Relaxed crystal structures

LiFe(SeO3)2 (I-42d), relaxed in r2SCAN+U:
{"group": "I-42d", "cell": {"a": 10.695, "c": 10.004}, "sites": [["Li", "8d", 0.0647, 0.25, 0.125], ["Fe", "8d", 0.7886, 0.25, 0.125], ["Se", "16e", 0.0542, 0.725, 0.8405], ["O", "16e", 0.0702, 0.7095, 0.2542], ["O", "16e", 0.0813, 0.2086, 0.7903], ["O", "16e", 0.1593, 0.6829, 0.4946]]}

Fe2O(PO4) (I41/amd), relaxed in r2SCANh:
{"group": "I4_1/amd", "origin": 2, "cell": {"a": 5.34, "c": 12.462}, "sites": [["Fe", "8c", 0, 0, 0], ["P", "4b", 0, 0.25, 0.375], ["O", "4a", 0, 0.75, 0.125], ["O", "16h", 0, 0.0117, 0.3073]]}

ZnFe3O2(PO4)2 (C2), relaxed in r2SCAN+U:
{"group": "C2", "cell": {"a": 7.609, "b": 7.608, "c": 14.449, "beta": 121.38}, "sites": [["Fe", "4c", 0.0014, 0.5, 0.1259], ["Fe", "4c", 0.7514, 0.2495, 0.1264], ["Fe", "4c", 0.001, 0.4998, 0.3755], ["Zn", "4c", 0.2523, 0.2497, 0.3773], ["P", "2a", 0, 0.1244, 0], ["P", "4c", 0.0023, 0.8749, 0.2519], ["P", "2b", 0, 0.1253, 0.5], ["O", "2a", 0, 0.6119, 0], ["O", "4c", 0.0004, 0.3896, 0.2523], ["O", "2b", 0, 0.6086, 0.5], ["O", "4c", 0.9637, 0.2426, 0.0745], ["O", "4c", 0.0372, 0.7572, 0.1767], ["O", "4c", 0.9659, 0.756, 0.3262], ["O", "4c", 0.0352, 0.2437, 0.4251], ["O", "4c", 0.1884, 0.0045, 0.062], ["O", "4c", 0.8138, 0.9949, 0.1903], ["O", "4c", 0.1907, 0.9951, 0.3131], ["O", "4c", 0.8114, 0.005, 0.4391]]}

ZnFe3O2(PO4)2 (P21/m), relaxed in r2SCAN+U:
{"group": "P2_1/m", "cell": {"a": 7.385, "b": 6.427, "c": 7.484, "beta": 89.34}, "sites": [["Zn", "2a", 0, 0, 0], ["Fe", "2d", 0.5, 0, 0.5], ["Fe", "2e", 0.3407, 0.25, 0.2122], ["Fe", "2e", 0.8477, 0.25, 0.2901], ["P", "2e", 0.6246, 0.25, 0.8696], ["P", "2e", 0.1206, 0.25, 0.6322], ["O", "2e", 0.0947, 0.25, 0.142], ["O", "2e", 0.6007, 0.25, 0.3602], ["O", "2e", 0.7936, 0.25, -0.0099], ["O", "2e", 0.288, 0.25, 0.506], ["O", "2e", 0.4507, 0.25, 0.9796], ["O", "2e", 0.9472, 0.25, 0.5256], ["O", "4f", 0.8704, 0.9416, 0.2446], ["O", "4f", 0.3671, 0.9422, 0.2533]]}

ZnFe3O2(PO4)2 (P21/c), relaxed in r2SCAN+U:
{"group": "P2_1/c", "cell": {"a": 6.428, "b": 7.489, "c": 7.372, "beta": 89.88}, "sites": [["Zn", "2a", 0, 0, 0], ["Fe", "2b", 0.5, 0, 0], ["Fe", "4e", 0.2504, 0.2113, 0.3445], ["P", "4e", 0.2485, 0.8687, 0.6223], ["O", "4e", 0.251, 0.1414, 0.0973], ["O", "4e", 0.2439, 0.9919, 0.7908], ["O", "4e", 0.2509, 0.977, 0.4484], ["O", "4e", 0.9425, 0.2443, 0.8723], ["O", "4e", 0.5589, 0.2471, 0.8656]]}
